Relaxed structures: Im-3m Mo(100) on I-43d Bi4Si3O12(100)

10 cells of Mo(100) on 1 of Bi4Si3O12(100), with [013] along [001]; the film is strained by +2.8% and +2.8% in the plane and −1.7% along its normal. The learned potential PET-MAD placed the film on the substrate, for up to three pairs of terminations. DFT then relaxed up to 6 Å on each side of the interface, with the rest of the substrate held and the rest of the film rigid, and the same atoms of each slab alone.

The interface (Bi32Mo80O96Si24), relaxed in r2SCAN+rVV10:
232
Lattice="10.2388 0 0 0 10.2388 0 0 0 46.08" pbc="T T F"
O 5.059 0.026 6.627
O 3.492 2.33 6.587
Si 4.612 1.431 7.288
O 4.052 5.006 7.734
O 1.182 4.825 7.852
Bi 3.845 8.925 7.855
O 5.817 2.278 8.043
Bi 1.823 2.095 8.101
O 9.797 1.547 8.487
Si 2.65 5.071 8.532
O 5.632 8.186 8.495
O 3.74 0.775 8.596
O 8.189 3.725 8.848
Bi 5.773 4.239 8.843
Bi 9.572 5.408 9.225
O 7.503 6.41 9.173
O 2.654 6.431 9.401
Si 9.009 2.445 9.523
O 2.712 3.661 9.486
Si 6.514 7.585 9.7
O 3.141 9.016 10.111
O 1.729 1.225 10.284
O 7.296 8.872 10.39
Bi 5.981 0.85 10.534
O 8.119 1.488 10.516
O 10.002 3.43 10.505
Bi 9.396 9.433 10.594
O 5.53 6.952 10.867
Si 2.539 0.011 10.994
O 5.628 3.016 10.97
O 9.674 7.285 11.029
Bi 3.343 6.974 11.329
Bi 1.866 3.362 11.499
O 1.183 5.471 11.632
O 3.84 4.78 11.761
O 3.794 0.629 11.863
O 1.363 9.545 11.917
Si 5.085 3.884 12.264
Si 0.015 6.396 12.267
O 6.462 0.614 12.646
O 8.897 9.624 12.646
O 6.337 4.734 12.874
O 9.021 5.505 12.874
Bi 8.508 3.389 13.089
Bi 6.85 6.85 13.089
Si 7.679 0 13.54
O 4.505 2.945 13.477
O 0.614 7.294 13.477
O 0.386 3.174 13.602
O 4.734 7.065 13.602
Bi 4.29 0.829 13.99
Bi 0.829 9.409 13.99
O 2.174 1.342 14.206
O 2.945 8.897 14.206
O 8.293 1.218 14.434
O 7.065 9.021 14.434
Si 1.28 2.56 14.82
Si 3.84 7.679 14.82
O 8.293 3.902 15.205
O 7.065 6.337 15.205
O 2.174 3.777 15.434
O 2.945 6.462 15.434
Bi 4.29 4.29 15.649
Bi 0.829 5.949 15.649
O 0.386 1.945 16.037
O 4.734 8.293 16.037
Si 7.679 5.119 16.1
O 4.505 2.174 16.162
O 0.614 8.065 16.162
Bi 8.508 1.73 16.55
Bi 6.85 8.508 16.55
O 6.337 0.386 16.765
O 9.021 9.853 16.765
O 6.462 4.505 16.994
O 8.897 5.734 16.994
Si 5.119 1.28 17.379
Si 0 8.959 17.379
O 3.777 4.505 17.765
O 1.342 5.734 17.765
O 3.902 0.386 17.994
O 1.218 9.853 17.994
Bi 1.73 1.73 18.209
Bi 3.389 8.508 18.209
O 5.734 2.174 18.597
O 9.624 8.065 18.597
O 9.853 1.945 18.722
Si 2.56 5.119 18.659
O 5.505 8.293 18.722
Bi 5.949 4.29 19.11
Bi 9.409 5.949 19.11
O 8.065 3.777 19.325
O 7.294 6.462 19.325
O 1.945 3.902 19.554
O 3.174 6.337 19.554
Si 8.959 2.56 19.939
Si 6.399 7.679 19.939
O 1.945 1.218 20.325
O 3.174 9.021 20.325
O 8.065 1.342 20.553
O 7.294 8.897 20.553
Bi 5.949 0.829 20.768
Bi 9.409 9.409 20.768
Si 2.56 0 21.219
O 9.853 3.174 21.157
O 5.505 7.065 21.157
O 5.734 2.945 21.281
O 9.624 7.294 21.281
Bi 1.73 3.389 21.669
Bi 3.389 6.85 21.669
O 3.902 4.734 21.884
O 1.218 5.505 21.884
O 1.276 9.589 21.98
O 3.639 0.589 22.273
Si 5.096 3.798 22.543
Si 0.022 6.436 22.487
O 8.838 9.45 22.849
O 6.498 0.701 22.866
O 6.335 4.623 23.197
O 9.1 5.568 23.235
Bi 8.479 3.502 23.321
O 4.298 2.918 23.639
O 0.827 7.345 23.581
Si 7.616 10.119 23.723
Bi 6.505 6.959 23.826
Bi 0.716 9.521 24.088
Bi 4.06 0.966 24.392
O 0.275 3.399 24.391
O 2.858 9.04 24.514
O 8.491 0.968 24.61
O 6.842 9.027 24.623
O 4.573 7.059 24.796
O 2.102 1.675 25.269
O 7.89 3.491 25.44
O 9.711 8.285 25.5
Bi 0.524 6.023 25.648
O 7.423 6.076 25.559
Si 3.464 7.967 25.601
Si 0.988 2.78 25.733
O 2.299 7.021 26.288
Si 7.647 4.755 26.422
Bi 7.997 1.56 26.612
O 1.575 4.086 26.597
O 10.135 2.122 26.849
O 4.035 8.875 26.841
Si 9.982 8.699 27.009
Bi 4.137 3.431 27.074
O 6.461 4.228 27.413
O 8.957 4.949 27.389
Bi 6.514 7.723 27.447
O 1.173 9.364 27.447
O 8.997 9.926 27.466
O 10.152 7.182 27.651
Mo 4.207 8.749 28.839
Mo 0.442 0.475 28.91
Mo 9.605 3.507 28.882
Mo 2.27 4.474 28.872
Mo 1.671 7.622 28.868
Mo 3.535 1.398 28.986
Mo 6.609 2.65 28.961
Mo 5.699 5.472 28.984
Mo 8.628 6.457 28.993
Mo 7.707 9.591 29.112
Mo 1.486 2.475 30.321
Mo 4.465 3.465 30.33
Mo 3.528 6.562 30.337
Mo 5.546 0.404 30.363
Mo 8.622 1.523 30.393
Mo 0.462 5.509 30.401
Mo 6.591 7.573 30.42
Mo 2.439 9.641 30.424
Mo 7.603 4.504 30.469
Mo 9.659 8.617 30.454
Mo 0.44 0.431 31.967
Mo 3.51 1.474 31.971
Mo 6.572 2.456 31.97
Mo 9.656 3.478 31.961
Mo 2.479 4.517 31.95
Mo 5.526 5.54 31.981
Mo 8.639 6.564 32.001
Mo 1.481 7.58 31.953
Mo 4.546 8.619 31.957
Mo 7.586 9.649 32.02
Mo 5.539 0.424 33.463
Mo 8.622 1.446 33.468
Mo 1.457 2.473 33.451
Mo 4.53 3.495 33.451
Mo 7.591 4.523 33.48
Mo 0.447 5.549 33.479
Mo 3.508 6.562 33.451
Mo 6.571 7.592 33.474
Mo 9.641 8.619 33.475
Mo 2.481 9.634 33.468
Mo 0.431 0.422 35.044
Mo 3.503 1.446 35.044
Mo 6.574 2.47 35.044
Mo 9.646 3.494 35.044
Mo 2.479 4.517 35.044
Mo 5.55 5.541 35.044
Mo 8.622 6.565 35.044
Mo 1.455 7.589 35.044
Mo 4.527 8.613 35.044
Mo 7.598 9.637 35.044
Mo 5.553 0.425 36.546
Mo 8.625 1.449 36.546
Mo 1.458 2.473 36.546
Mo 4.529 3.497 36.546
Mo 7.601 4.521 36.546
Mo 0.434 5.545 36.546
Mo 3.506 6.569 36.546
Mo 6.577 7.593 36.546
Mo 9.649 8.617 36.546
Mo 2.482 9.64 36.546
Mo 0.434 0.425 38.179
Mo 3.506 1.449 38.179
Mo 6.577 2.473 38.179
Mo 9.649 3.497 38.179
Mo 2.482 4.52 38.179
Mo 5.553 5.544 38.179
Mo 8.625 6.568 38.179
Mo 1.458 7.592 38.179
Mo 4.53 8.616 38.179
Mo 7.601 9.64 38.179
Mo 5.557 0.427 39.463
Mo 8.629 1.451 39.463
Mo 1.461 2.475 39.463
Mo 4.533 3.499 39.463
Mo 7.605 4.523 39.463
Mo 0.438 5.547 39.463
Mo 3.509 6.571 39.463
Mo 6.581 7.594 39.463
Mo 9.652 8.618 39.463
Mo 2.485 9.642 39.463

The strained slab of Im-3m Mo(100) alone (Mo80), relaxed in r2SCAN+rVV10:
80
Lattice="10.2388 0 0 0 10.2388 0 0 0 24" pbc="T T F"
Mo 0.385 0.438 6.787
Mo 3.456 1.462 6.787
Mo 6.529 2.483 6.787
Mo 9.6 3.508 6.787
Mo 2.436 4.535 6.787
Mo 5.504 5.558 6.788
Mo 8.577 6.579 6.787
Mo 1.408 7.604 6.787
Mo 4.482 8.626 6.787
Mo 7.553 9.653 6.787
Mo 5.502 0.436 8.094
Mo 8.575 1.46 8.094
Mo 1.407 2.483 8.094
Mo 4.479 3.506 8.094
Mo 7.551 4.531 8.094
Mo 0.383 5.555 8.094
Mo 3.454 6.578 8.094
Mo 6.526 7.603 8.094
Mo 9.598 8.627 8.094
Mo 2.431 9.65 8.094
Mo 0.383 0.435 9.73
Mo 3.454 1.459 9.73
Mo 6.526 2.483 9.73
Mo 9.598 3.507 9.73
Mo 2.43 4.53 9.731
Mo 5.502 5.555 9.73
Mo 8.574 6.579 9.73
Mo 1.406 7.602 9.73
Mo 4.478 8.627 9.73
Mo 7.55 9.65 9.73
Mo 5.501 0.434 11.196
Mo 8.573 1.458 11.196
Mo 1.406 2.482 11.196
Mo 4.477 3.506 11.196
Mo 7.549 4.53 11.196
Mo 0.382 5.554 11.196
Mo 3.454 6.578 11.196
Mo 6.525 7.602 11.196
Mo 9.597 8.626 11.196
Mo 2.429 9.65 11.196
Mo 0.381 0.434 12.788
Mo 3.453 1.458 12.788
Mo 6.525 2.482 12.788
Mo 9.596 3.506 12.788
Mo 2.429 4.53 12.788
Mo 5.501 5.554 12.788
Mo 8.572 6.578 12.788
Mo 1.405 7.601 12.788
Mo 4.477 8.625 12.788
Mo 7.549 9.649 12.788
Mo 5.504 0.438 14.289
Mo 8.575 1.462 14.289
Mo 1.408 2.486 14.289
Mo 4.48 3.51 14.289
Mo 7.551 4.533 14.289
Mo 0.384 5.557 14.289
Mo 3.456 6.581 14.289
Mo 6.527 7.605 14.289
Mo 9.599 8.629 14.289
Mo 2.432 9.653 14.289
Mo 0.384 0.437 15.923
Mo 3.456 1.461 15.923
Mo 6.528 2.485 15.923
Mo 9.599 3.509 15.923
Mo 2.432 4.533 15.923
Mo 5.504 5.557 15.923
Mo 8.575 6.581 15.923
Mo 1.408 7.604 15.923
Mo 4.48 8.628 15.923
Mo 7.551 9.652 15.923
Mo 5.507 0.44 17.206
Mo 8.579 1.464 17.206
Mo 1.412 2.487 17.206
Mo 4.483 3.511 17.206
Mo 7.555 4.535 17.206
Mo 0.388 5.559 17.206
Mo 3.459 6.583 17.206
Mo 6.531 7.607 17.206
Mo 9.603 8.631 17.206
Mo 2.436 9.655 17.206
